Relaxed structures: P21/c Ca3WO6(010) on Fm-3m KF(100)

2 cells of Ca3WO6(010) on 6 of KF(100), with [100] along [001]; the film is strained by −0.6% and −4.4% in the plane and +2.1% along its normal. The learned potential PET-MAD placed the film on the substrate, for up to three pairs of terminations. DFT then relaxed up to 6 Å on each side of the interface, with the rest of the substrate held and the rest of the film rigid, and the same atoms of each slab alone.

The interface (42 Ca, 42 F, 42 K, 84 O and 14 W atoms), relaxed in r2SCAN+rVV10:
224
Lattice="3.7311 3.7311 0 -11.1933 11.1933 0 0 0 51.2" pbc="T T F"
K 0 0 6.616
F 1.865 1.864 6.638
K -3.731 3.731 6.616
K 0 3.731 6.616
F -1.866 5.595 6.638
F 1.865 5.595 6.638
K -7.462 7.462 6.616
K -3.731 7.462 6.616
F -5.597 9.326 6.638
F -1.866 9.326 6.638
K -7.462 11.193 6.616
F -5.597 13.058 6.638
F 0.004 0.005 9.249
F -3.728 3.736 9.249
F 0.004 3.736 9.249
F -7.459 7.468 9.249
F -3.728 7.468 9.249
F -7.459 11.199 9.249
K -1.857 1.873 9.262
K 1.875 1.873 9.262
K -5.588 5.604 9.262
K -1.857 5.604 9.262
K -9.319 9.335 9.262
K -5.588 9.335 9.262
K 0 0 11.906
F -1.866 1.866 11.906
F 1.866 1.866 11.906
K -3.731 3.731 11.906
K 0 3.731 11.906
F -5.597 5.597 11.906
F -1.866 5.597 11.906
K -7.462 7.462 11.906
K -3.731 7.462 11.906
F -9.328 9.328 11.906
F -5.597 9.328 11.906
K -7.462 11.193 11.906
F 0 0 14.544
K -1.866 1.866 14.544
K 1.866 1.866 14.544
F -3.731 3.731 14.544
F 0 3.731 14.544
K -5.597 5.597 14.544
K -1.866 5.597 14.544
F -7.462 7.462 14.544
F -3.731 7.462 14.544
K -9.328 9.328 14.544
K -5.597 9.328 14.544
F -7.462 11.193 14.544
K 0 0 17.182
F -1.866 1.866 17.182
F 1.866 1.866 17.182
K -3.731 3.731 17.182
K 0 3.731 17.182
F -5.597 5.597 17.182
F -1.866 5.597 17.182
K -7.462 7.462 17.182
K -3.731 7.462 17.182
F -9.328 9.328 17.182
F -5.597 9.328 17.182
K -7.462 11.193 17.182
K -1.81 1.882 19.738
F -3.605 3.742 19.794
F 0.046 3.756 19.833
K -5.569 5.622 19.765
K -1.834 5.688 19.753
F -3.723 7.518 19.823
F -3.834 11.184 19.805
K -9.341 13.006 19.829
F 3.68 3.701 19.897
K -5.634 9.243 19.92
F -7.448 11.142 19.948
K -5.637 13.059 19.904
F -5.52 5.719 22.242
F -1.608 5.753 22.2
F 1.704 1.773 22.312
K -3.734 4.049 22.42
K -3.806 10.914 22.445
K 0.15 3.907 22.488
K -3.546 7.479 22.691
K -7.554 11.19 22.659
F -5.837 9.091 22.872
K -7.534 14.748 22.976
F -5.49 12.89 23.105
F -1.843 3.443 24.069
O 1.354 4.464 24.871
O -4.103 10.438 24.94
O -1.921 7.293 24.966
O -7.635 13.075 25.117
Ca -5.689 8.944 25.189
O 0.961 1.126 25.357
O -4.481 6.941 25.364
O -7.343 10.567 25.387
Ca -5.282 12.275 25.368
Ca 0.365 6.423 25.551
Ca -0.231 3.225 25.651
W -8.621 11.812 26.033
W -2.908 6.29 26.145
Ca -2.533 9.469 26.134
Ca 2.874 3.78 26.287
O -1.37 5.18 26.303
O -3.837 4.753 26.752
O -9.311 10.296 26.944
O -1.75 2.446 27.26
O -7.349 8.136 27.269
O -8.329 12.646 27.635
O -2.817 7.245 27.659
O 0.865 3.761 27.829
O -4.795 9.454 27.771
Ca -7.121 10.111 28.444
O -0.316 0.589 28.508
Ca -1.494 4.5 28.495
O -5.927 6.217 28.463
W 1.71 5.15 28.839
W -3.905 10.787 28.761
Ca -1.047 8.059 28.857
Ca -6.646 13.599 28.879
O 0.035 6.039 29.135
O -5.601 11.623 29.149
Ca 1.254 2.017 29.308
Ca -4.436 7.724 29.298
O -1.155 2.771 29.89
O -6.793 8.416 29.883
O -3.111 5.056 30.18
O -8.728 10.685 30.177
O 1.513 4.161 30.474
O -4.084 9.758 30.474
O -2.111 7.485 30.796
O -7.708 13.081 30.796
Ca 0.376 6.665 31.399
Ca -5.221 12.262 31.399
O 0.959 1.335 31.481
O -4.638 6.932 31.481
Ca -0.14 3.299 31.807
W -2.939 6.097 31.804
Ca -5.736 8.896 31.807
W -8.536 11.693 31.804
O -1.241 5.258 32.127
O -6.838 10.855 32.127
Ca 3.073 3.662 32.215
Ca -2.524 9.259 32.215
O -3.769 4.712 32.817
O -9.365 10.309 32.817
O -1.796 2.443 33.141
O -7.393 8.04 33.141
O -2.727 7.103 33.439
O -8.324 12.699 33.439
O 0.898 3.779 33.762
O -4.699 9.376 33.762
O -0.309 0.595 34.449
Ca -1.591 4.597 34.364
O -5.905 6.191 34.449
Ca -7.188 10.194 34.364
W 1.725 5.166 34.773
Ca -1.073 7.962 34.772
W -3.871 10.763 34.773
Ca -6.67 13.558 34.772
O 0.027 6 35.097
O -5.569 11.597 35.097
Ca 1.307 2.003 35.18
Ca -4.29 7.6 35.18
O -1.174 2.82 35.782
O -6.771 8.417 35.782
O -3.15 5.088 36.106
O -8.746 10.685 36.106
O 1.513 4.161 36.408
O -4.084 9.758 36.408
O -2.111 7.485 36.73
O -7.708 13.081 36.73
Ca 0.376 6.665 37.333
Ca -5.221 12.262 37.333
O 0.959 1.335 37.415
O -4.638 6.932 37.415
Ca -0.14 3.299 37.741
W -2.939 6.097 37.738
Ca -5.736 8.896 37.741
W -8.536 11.693 37.738
Ca 3.073 3.662 38.148
O -1.241 5.258 38.061
Ca -2.524 9.259 38.148
O -6.838 10.855 38.061
O -3.769 4.712 38.751
O -9.365 10.309 38.751
O -1.796 2.443 39.074
O -7.393 8.04 39.074
O -2.727 7.103 39.373
O -8.324 12.699 39.373
O 0.912 3.807 39.654
O -4.684 9.404 39.654
Ca -1.474 4.53 40.236
Ca -7.07 10.127 40.236
O -0.288 0.561 40.427
O -5.885 6.158 40.427
W 1.748 5.172 40.749
Ca -1.086 7.885 40.675
W -3.849 10.768 40.749
Ca -6.683 13.482 40.675
Ca 1.236 2.089 41.094
O 0.06 5.998 41.086
Ca -4.361 7.686 41.094
O -5.537 11.595 41.086
O -1.096 2.788 41.753
O -3.096 5.1 41.837
O -6.693 8.385 41.753
O -8.692 10.697 41.837
O 1.47 4.101 42.268
O -4.127 9.698 42.268
O -1.972 7.467 42.739
O -7.569 13.063 42.739
W -2.888 5.94 43.414
W -8.484 11.537 43.414
O 1.248 1.584 43.533
Ca 0.441 6.519 43.455
O -4.348 7.181 43.533
Ca -5.156 12.116 43.455
Ca 3.201 3.849 43.895
Ca -2.396 9.445 43.895
Ca -0.17 3.316 43.962
Ca -5.766 8.913 43.962
O -1.322 5.278 44.108
O -6.918 10.874 44.108
O -3.902 4.872 44.487
O -9.498 10.469 44.487
O -1.662 1.846 44.575
O -7.259 7.443 44.575

The strained slab of P21/c Ca3WO6(010) alone (42 Ca, 84 O and 14 W atoms), relaxed in r2SCAN+rVV10:
140
Lattice="3.7311 3.7311 0 -11.1933 11.1933 0 0 0 33.6" pbc="T T F"
O 1.394 4.712 7.026
O -4.19 10.388 7.037
O -1.939 7.346 7.116
O -7.42 13.012 7.229
O -7.427 10.434 7.319
O 1.087 1.217 7.38
O -4.537 6.927 7.475
Ca -5.691 8.926 7.534
Ca -0.088 3.252 7.606
Ca -5.197 12.245 7.559
Ca 0.278 6.471 7.667
O -1.522 4.998 7.978
W -8.531 11.789 8.025
Ca 2.995 3.804 8.199
W -2.97 6.26 8.156
Ca -2.579 9.424 8.15
O -3.857 4.727 8.865
O -9.239 10.337 9.047
O -1.709 2.48 9.295
O -7.314 8.152 9.319
O -2.755 7.086 9.74
O -8.253 12.607 9.662
O 0.865 3.777 9.809
O -4.775 9.441 9.786
O -0.313 0.591 10.501
Ca -1.51 4.498 10.454
O -5.932 6.202 10.492
Ca -7.174 10.141 10.535
W 1.723 5.155 10.834
W -3.892 10.778 10.811
Ca -1.047 8.049 10.909
Ca -6.656 13.612 10.902
O 0.023 6.024 11.111
O -5.586 11.62 11.16
Ca 1.268 2.028 11.296
Ca -4.408 7.694 11.318
O -1.176 2.788 11.904
O -6.785 8.401 11.918
O -3.104 5.055 12.206
O -8.726 10.661 12.215
O 1.517 4.158 12.494
O -4.08 9.755 12.494
O -2.107 7.481 12.815
O -7.704 13.078 12.815
Ca 0.38 6.662 13.418
Ca -5.217 12.258 13.418
O 0.963 1.332 13.501
O -4.634 6.928 13.501
Ca -0.136 3.296 13.827
W -2.936 6.093 13.824
Ca -5.732 8.892 13.827
W -8.532 11.69 13.824
O -1.237 5.255 14.146
O -6.834 10.852 14.146
Ca 3.077 3.659 14.234
Ca -2.52 9.255 14.234
O -3.765 4.709 14.836
O -9.361 10.305 14.836
O -1.792 2.44 15.16
O -7.389 8.036 15.16
O -2.723 7.099 15.458
O -8.32 12.696 15.458
O 0.902 3.776 15.782
O -4.695 9.372 15.782
Ca -1.588 4.594 16.384
Ca -7.184 10.19 16.384
O -0.305 0.591 16.469
O -5.902 6.188 16.469
W 1.729 5.162 16.793
Ca -1.069 7.958 16.792
W -3.867 10.759 16.793
Ca -6.666 13.555 16.792
O 0.031 5.997 17.117
O -5.566 11.594 17.117
Ca 1.311 2 17.2
Ca -4.286 7.597 17.2
O -1.17 2.817 17.802
O -6.767 8.413 17.802
O -3.146 5.085 18.125
O -8.742 10.682 18.125
O 1.517 4.158 18.428
O -4.08 9.755 18.428
O -2.107 7.481 18.749
O -7.704 13.078 18.749
O 0.963 1.332 19.434
Ca 0.38 6.662 19.352
O -4.634 6.928 19.434
Ca -5.217 12.258 19.352
Ca -0.136 3.296 19.761
W -2.936 6.093 19.758
Ca -5.732 8.892 19.761
W -8.532 11.69 19.758
O -1.237 5.255 20.08
O -6.834 10.852 20.08
Ca 3.077 3.659 20.168
Ca -2.52 9.255 20.168
O -3.765 4.709 20.77
O -9.361 10.305 20.77
O -1.792 2.44 21.094
O -7.389 8.036 21.094
O -2.723 7.099 21.392
O -8.32 12.696 21.392
O 0.916 3.804 21.674
O -4.68 9.401 21.674
Ca -1.47 4.527 22.255
Ca -7.066 10.123 22.255
O -0.284 0.558 22.447
O -5.881 6.154 22.447
Ca -1.082 7.882 22.695
Ca -6.679 13.478 22.695
W 1.752 5.168 22.768
W -3.845 10.765 22.768
Ca 1.239 2.085 23.114
O 0.064 5.994 23.106
Ca -4.357 7.682 23.114
O -5.533 11.591 23.106
O -1.092 2.785 23.772
O -6.689 8.381 23.772
O -3.091 5.096 23.857
O -8.688 10.693 23.857
O 1.474 4.098 24.288
O -4.123 9.694 24.288
O -1.968 7.463 24.759
O -7.565 13.06 24.759
W -2.884 5.937 25.434
W -8.48 11.534 25.434
Ca 0.445 6.516 25.475
Ca -5.152 12.112 25.475
O 1.252 1.581 25.553
O -4.344 7.178 25.553
Ca 3.205 3.845 25.915
Ca -2.392 9.442 25.915
Ca -0.166 3.313 25.981
Ca -5.763 8.909 25.981
O -1.318 5.274 26.128
O -6.914 10.871 26.128
O -3.898 4.869 26.507
O -9.495 10.466 26.507
O -1.658 1.843 26.595
O -7.255 7.44 26.595
